Relaxed structures from a DFT study of CH3CH(CH3)O adsorbed on Al-terminated Al3Ti(110)

They can include metastable forms and reference structures, such as a clean host or a free molecule. Learned potentials proposed many of the starting structures, and made any amorphous part.

A slab (Al66C3H7OTi18), relaxed in rev-vdW-DF2 with the first 48 atoms held:
95
Lattice="10.842 0 0 -2.7105 12.9145 0 0 0 25" pbc="T T F"
Al 1.355 2.152 6
Al 4.066 2.152 6
Al 6.776 2.152 6
Al 9.487 2.152 6
Al -1.355 6.457 6
Al 1.355 6.457 6
Al 4.066 6.457 6
Al 6.776 6.457 6
Al -1.355 10.762 6
Al 1.355 10.762 6
Al 4.066 10.762 6
Al 6.776 10.762 6
Al 0 0 7.355
Ti 2.711 0 7.355
Al 5.421 0 7.355
Ti 8.132 0 7.355
Ti 0 4.305 7.355
Al 2.71 4.305 7.355
Ti 5.421 4.305 7.355
Al 8.132 4.305 7.355
Al 0 8.61 7.355
Ti 2.711 8.61 7.355
Al 5.421 8.61 7.355
Ti 8.131 8.61 7.355
Al 1.355 2.152 8.71
Al 4.066 2.152 8.71
Al 6.776 2.152 8.71
Al 9.487 2.152 8.71
Al -1.355 6.457 8.71
Al 1.355 6.457 8.71
Al 4.066 6.457 8.71
Al 6.776 6.457 8.71
Al -1.355 10.762 8.71
Al 1.355 10.762 8.71
Al 4.066 10.762 8.71
Al 6.776 10.762 8.71
Ti 0 0 10.066
Al 2.711 0 10.066
Ti 5.421 0 10.066
Al 8.132 0 10.066
Al 0 4.305 10.066
Ti 2.71 4.305 10.066
Al 5.421 4.305 10.066
Ti 8.132 4.305 10.066
Ti 0 8.61 10.066
Al 2.711 8.61 10.066
Ti 5.421 8.61 10.066
Al 8.131 8.61 10.066
Al 1.371 2.155 11.42
Al 4.05 2.155 11.425
Al 6.767 2.153 11.419
Al 9.496 2.153 11.422
Al -1.355 6.462 11.405
Al 1.351 6.462 11.405
Al 4.069 6.462 11.404
Al 6.776 6.462 11.406
Al -1.354 10.762 11.405
Al 1.354 10.761 11.403
Al 4.066 10.764 11.412
Al 6.774 10.764 11.411
Ti -0.001 12.879 12.743
Ti 8.13 -0.001 12.784
Ti -0.01 4.327 12.771
Ti 5.43 4.327 12.771
Ti 2.71 8.601 12.792
Ti 8.13 8.617 12.784
Al 2.711 4.332 12.864
Al 0.002 0.003 12.976
Al 5.415 0.007 12.98
Al 8.131 4.321 12.96
Al -0.002 8.613 12.958
Al 5.421 8.619 12.962
Al 1.268 2.224 14.071
Al 4.15 2.226 14.085
Al 6.799 2.165 14.074
Al 9.463 2.164 14.078
Al 1.35 6.455 14.063
Al 4.071 6.456 14.062
Al 6.776 6.465 14.058
Al 9.482 6.465 14.058
Al -1.359 10.758 14.061
Al 1.359 10.756 14.056
Al 4.067 10.766 14.069
Al 6.771 10.765 14.067
O 2.699 1.979 15.264
C 2.644 1.958 16.734
H 2.117 4.061 16.835
H 0.765 12.874 16.812
H 4.683 1.266 16.982
H 1.624 1.616 16.982
H 3.865 3.73 16.984
C 3.659 0.953 17.245
C 2.861 3.368 17.256
H 3.598 0.878 18.341
H 2.771 3.385 18.352

A slab (Al66C3H7OTi18), relaxed in rev-vdW-DF2 with the first 48 atoms held:
95
Lattice="10.842 0 0 -2.7105 12.9145 0 0 0 25" pbc="T T F"
Al 1.355 2.152 6
Al 4.066 2.152 6
Al 6.776 2.152 6
Al 9.487 2.152 6
Al -1.355 6.457 6
Al 1.355 6.457 6
Al 4.066 6.457 6
Al 6.776 6.457 6
Al -1.355 10.762 6
Al 1.355 10.762 6
Al 4.066 10.762 6
Al 6.776 10.762 6
Al 0 0 7.355
Ti 2.711 0 7.355
Al 5.421 0 7.355
Ti 8.132 0 7.355
Ti 0 4.305 7.355
Al 2.71 4.305 7.355
Ti 5.421 4.305 7.355
Al 8.132 4.305 7.355
Al 0 8.61 7.355
Ti 2.711 8.61 7.355
Al 5.421 8.61 7.355
Ti 8.131 8.61 7.355
Al 1.355 2.152 8.71
Al 4.066 2.152 8.71
Al 6.776 2.152 8.71
Al 9.487 2.152 8.71
Al -1.355 6.457 8.71
Al 1.355 6.457 8.71
Al 4.066 6.457 8.71
Al 6.776 6.457 8.71
Al -1.355 10.762 8.71
Al 1.355 10.762 8.71
Al 4.066 10.762 8.71
Al 6.776 10.762 8.71
Ti 0 0 10.066
Al 2.711 0 10.066
Ti 5.421 0 10.066
Al 8.132 0 10.066
Al 0 4.305 10.066
Ti 2.71 4.305 10.066
Al 5.421 4.305 10.066
Ti 8.132 4.305 10.066
Ti 0 8.61 10.066
Al 2.711 8.61 10.066
Ti 5.421 8.61 10.066
Al 8.131 8.61 10.066
Al 1.352 2.148 11.404
Al 4.069 2.148 11.405
Al 6.775 2.148 11.405
Al 9.487 2.147 11.406
Al -1.346 6.457 11.419
Al 1.37 6.455 11.424
Al 4.049 6.455 11.421
Al 6.766 6.457 11.422
Al -1.356 10.76 11.412
Al 1.356 10.764 11.402
Al 4.064 10.762 11.405
Al 6.778 10.76 11.411
Ti 2.71 8.646 12.744
Ti 2.711 0.009 12.792
Ti -0.01 4.283 12.771
Ti 5.43 4.283 12.771
Ti 8.131 8.611 12.784
Ti 5.422 12.907 12.783
Al 2.709 4.278 12.864
Al 8.131 4.289 12.96
Al 0.004 8.603 12.979
Al 5.418 8.607 12.976
Al 2.712 12.912 12.958
Al 8.131 12.905 12.962
Al 6.78 2.145 14.058
Al 9.486 2.144 14.058
Al 1.349 2.154 14.062
Al 4.07 2.155 14.064
Al 1.269 6.384 14.083
Al 4.151 6.385 14.073
Al 6.799 6.446 14.078
Al 9.463 6.445 14.074
Al -1.357 10.759 14.069
Al 1.35 10.769 14.056
Al 4.068 10.767 14.06
Al 6.78 10.759 14.067
O 2.718 6.636 15.262
C 2.763 6.669 16.733
H 1.982 8.689 16.787
H 3.236 4.555 16.857
H 1.496 4.931 16.989
H 3.79 6.988 16.985
H 0.74 7.415 16.958
C 1.77 7.704 17.227
C 2.507 5.27 17.266
H 1.825 7.788 18.323
H 2.587 5.261 18.363

A slab (Al66C3H7OTi18), relaxed in rev-vdW-DF2 with the first 48 atoms held:
95
Lattice="10.842 0 0 -2.7105 12.9145 0 0 0 25" pbc="T T F"
Al 1.355 2.152 6
Al 4.066 2.152 6
Al 6.776 2.152 6
Al 9.487 2.152 6
Al -1.355 6.457 6
Al 1.355 6.457 6
Al 4.066 6.457 6
Al 6.776 6.457 6
Al -1.355 10.762 6
Al 1.355 10.762 6
Al 4.066 10.762 6
Al 6.776 10.762 6
Al 0 0 7.355
Ti 2.711 0 7.355
Al 5.421 0 7.355
Ti 8.132 0 7.355
Ti 0 4.305 7.355
Al 2.71 4.305 7.355
Ti 5.421 4.305 7.355
Al 8.132 4.305 7.355
Al 0 8.61 7.355
Ti 2.711 8.61 7.355
Al 5.421 8.61 7.355
Ti 8.131 8.61 7.355
Al 1.355 2.152 8.71
Al 4.066 2.152 8.71
Al 6.776 2.152 8.71
Al 9.487 2.152 8.71
Al -1.355 6.457 8.71
Al 1.355 6.457 8.71
Al 4.066 6.457 8.71
Al 6.776 6.457 8.71
Al -1.355 10.762 8.71
Al 1.355 10.762 8.71
Al 4.066 10.762 8.71
Al 6.776 10.762 8.71
Ti 0 0 10.066
Al 2.711 0 10.066
Ti 5.421 0 10.066
Al 8.132 0 10.066
Al 0 4.305 10.066
Ti 2.71 4.305 10.066
Al 5.421 4.305 10.066
Ti 8.132 4.305 10.066
Ti 0 8.61 10.066
Al 2.711 8.61 10.066
Ti 5.421 8.61 10.066
Al 8.131 8.61 10.066
Al 1.354 2.155 11.412
Al 4.067 2.152 11.404
Al 6.775 2.151 11.404
Al 9.488 2.154 11.411
Al 1.364 6.458 11.42
Al 4.082 6.46 11.423
Al 6.761 6.46 11.422
Al 9.477 6.458 11.422
Al -1.356 10.767 11.406
Al 1.356 10.766 11.406
Al 4.062 10.766 11.405
Al 6.78 10.767 11.404
Ti 5.422 4.269 12.742
Ti 2.71 0.007 12.783
Ti 0.001 4.304 12.784
Ti 2.701 8.63 12.771
Ti 8.141 8.633 12.771
Ti 5.421 12.906 12.793
Al 5.421 8.637 12.863
Al 0.001 0.01 12.962
Al 5.42 0.003 12.959
Al 2.715 4.311 12.977
Al 8.128 4.309 12.98
Al -0.001 8.626 12.96
Al 4.063 2.147 14.057
Al 6.781 2.148 14.06
Al 1.352 2.157 14.068
Al 9.489 2.155 14.068
Al -1.333 6.469 14.078
Al 1.332 6.471 14.073
Al 3.983 6.529 14.083
Al 6.861 6.529 14.076
Al -1.354 10.771 14.058
Al 1.353 10.769 14.058
Al 4.061 10.759 14.064
Al 6.782 10.761 14.061
O 5.428 6.294 15.27
C 5.468 6.293 16.741
H 4.69 4.273 16.834
H 5.935 8.411 16.823
H 3.446 5.547 16.973
H 6.494 5.983 17.005
H 4.195 8.034 16.954
C 5.206 7.703 17.243
C 4.475 5.266 17.253
H 4.524 5.206 18.35
H 5.28 7.735 18.34

A slab (Al66C3H7OTi18), relaxed in rev-vdW-DF2 with the first 48 atoms held:
95
Lattice="10.842 0 0 -2.7105 12.9145 0 0 0 25" pbc="T T F"
Al 1.355 2.152 6
Al 4.066 2.152 6
Al 6.776 2.152 6
Al 9.487 2.152 6
Al -1.355 6.457 6
Al 1.355 6.457 6
Al 4.066 6.457 6
Al 6.776 6.457 6
Al -1.355 10.762 6
Al 1.355 10.762 6
Al 4.066 10.762 6
Al 6.776 10.762 6
Al 0 0 7.355
Ti 2.711 0 7.355
Al 5.421 0 7.355
Ti 8.132 0 7.355
Ti 0 4.305 7.355
Al 2.71 4.305 7.355
Ti 5.421 4.305 7.355
Al 8.132 4.305 7.355
Al 0 8.61 7.355
Ti 2.711 8.61 7.355
Al 5.421 8.61 7.355
Ti 8.131 8.61 7.355
Al 1.355 2.152 8.71
Al 4.066 2.152 8.71
Al 6.776 2.152 8.71
Al 9.487 2.152 8.71
Al -1.355 6.457 8.71
Al 1.355 6.457 8.71
Al 4.066 6.457 8.71
Al 6.776 6.457 8.71
Al -1.355 10.762 8.71
Al 1.355 10.762 8.71
Al 4.066 10.762 8.71
Al 6.776 10.762 8.71
Ti 0 0 10.066
Al 2.711 0 10.066
Ti 5.421 0 10.066
Al 8.132 0 10.066
Al 0 4.305 10.066
Ti 2.71 4.305 10.066
Al 5.421 4.305 10.066
Ti 8.132 4.305 10.066
Ti 0 8.61 10.066
Al 2.711 8.61 10.066
Ti 5.421 8.61 10.066
Al 8.131 8.61 10.066
Al 1.359 2.155 11.405
Al 4.066 2.153 11.408
Al 6.777 2.153 11.408
Al 9.482 2.155 11.406
Al -1.355 6.455 11.406
Al 1.358 6.454 11.412
Al 4.062 6.455 11.412
Al 6.777 6.456 11.406
Al -1.366 10.773 11.419
Al 1.35 10.763 11.413
Al 4.071 10.764 11.413
Al 6.788 10.773 11.419
Ti 8.132 8.579 12.732
Ti 2.719 0.009 12.767
Ti 8.124 0.008 12.768
Ti 0.001 4.287 12.794
Ti 5.42 4.304 12.785
Ti 2.711 8.608 12.785
Al 0.001 0.03 12.852
Al 5.421 0.007 12.96
Al 2.712 4.307 12.965
Al 8.13 4.301 12.964
Al -0.009 8.603 12.993
Al 5.43 8.602 12.993
Al 1.364 2.139 14.063
Al 6.774 2.149 14.06
Al 9.48 2.137 14.065
Al 4.066 2.151 14.06
Al 1.358 6.453 14.068
Al 4.063 6.455 14.067
Al 6.78 6.453 14.062
Al 9.485 6.452 14.062
Al -1.321 10.789 14.11
Al 1.367 10.773 14.062
Al 4.057 10.774 14.062
Al 6.745 10.79 14.108
O 8.132 10.901 15.404
H 8.127 12.834 16.175
C 8.131 11.799 16.573
H 5.969 11.743 16.769
H -0.548 11.758 16.764
C -1.444 11.558 17.372
C 6.867 11.55 17.375
H -1.406 10.518 17.731
H 6.837 10.51 17.734
H -1.415 12.231 18.242
H 6.836 12.223 18.245

A slab (Al66C3H7OTi18), relaxed in rev-vdW-DF2 with the first 48 atoms held:
95
Lattice="10.842 0 0 -2.7105 12.9145 0 0 0 25" pbc="T T F"
Al 1.355 2.152 6
Al 4.066 2.152 6
Al 6.776 2.152 6
Al 9.487 2.152 6
Al -1.355 6.457 6
Al 1.355 6.457 6
Al 4.066 6.457 6
Al 6.776 6.457 6
Al -1.355 10.762 6
Al 1.355 10.762 6
Al 4.066 10.762 6
Al 6.776 10.762 6
Al 0 0 7.355
Ti 2.711 0 7.355
Al 5.421 0 7.355
Ti 8.132 0 7.355
Ti 0 4.305 7.355
Al 2.71 4.305 7.355
Ti 5.421 4.305 7.355
Al 8.132 4.305 7.355
Al 0 8.61 7.355
Ti 2.711 8.61 7.355
Al 5.421 8.61 7.355
Ti 8.131 8.61 7.355
Al 1.355 2.152 8.71
Al 4.066 2.152 8.71
Al 6.776 2.152 8.71
Al 9.487 2.152 8.71
Al -1.355 6.457 8.71
Al 1.355 6.457 8.71
Al 4.066 6.457 8.71
Al 6.776 6.457 8.71
Al -1.355 10.762 8.71
Al 1.355 10.762 8.71
Al 4.066 10.762 8.71
Al 6.776 10.762 8.71
Ti 0 0 10.066
Al 2.711 0 10.066
Ti 5.421 0 10.066
Al 8.132 0 10.066
Al 0 4.305 10.066
Ti 2.71 4.305 10.066
Al 5.421 4.305 10.066
Ti 8.132 4.305 10.066
Ti 0 8.61 10.066
Al 2.711 8.61 10.066
Ti 5.421 8.61 10.066
Al 8.131 8.61 10.066
Al 1.343 2.141 11.419
Al 9.498 2.142 11.419
Al 4.061 2.151 11.413
Al 6.781 2.152 11.412
Al -1.355 6.459 11.406
Al 1.355 6.459 11.406
Al 4.069 6.46 11.412
Al 6.774 6.461 11.412
Al -1.351 10.759 11.405
Al 1.355 10.762 11.408
Al 4.066 10.762 11.408
Al 6.772 10.759 11.405
Ti 0 4.336 12.731
Ti 5.421 4.307 12.785
Ti 2.712 8.611 12.785
Ti 8.131 8.627 12.794
Ti 0.008 12.906 12.767
Ti 5.413 12.906 12.767
Al 8.131 12.885 12.852
Al 2.702 4.313 12.993
Al 8.141 4.312 12.993
Al 0.002 8.613 12.963
Al 5.42 8.607 12.964
Al 2.711 12.907 12.96
Al 1.388 2.126 14.106
Al 4.076 2.141 14.062
Al 6.766 2.142 14.062
Al 9.455 2.126 14.109
Al -1.353 6.463 14.062
Al 1.352 6.462 14.062
Al 4.069 6.46 14.067
Al 6.775 6.462 14.068
Al -1.348 10.778 14.065
Al 1.358 10.766 14.06
Al 4.066 10.764 14.06
Al 6.768 10.776 14.062
O 0.002 2.01 15.403
H 0.01 0.073 16.164
C 0.004 1.107 16.566
H 8.683 1.141 16.757
H 2.166 1.164 16.763
C 9.578 1.341 17.366
C 1.267 1.353 17.369
H 1.296 2.392 17.732
H 9.537 2.38 17.726
H 1.299 0.677 18.236
H 9.552 0.666 18.234
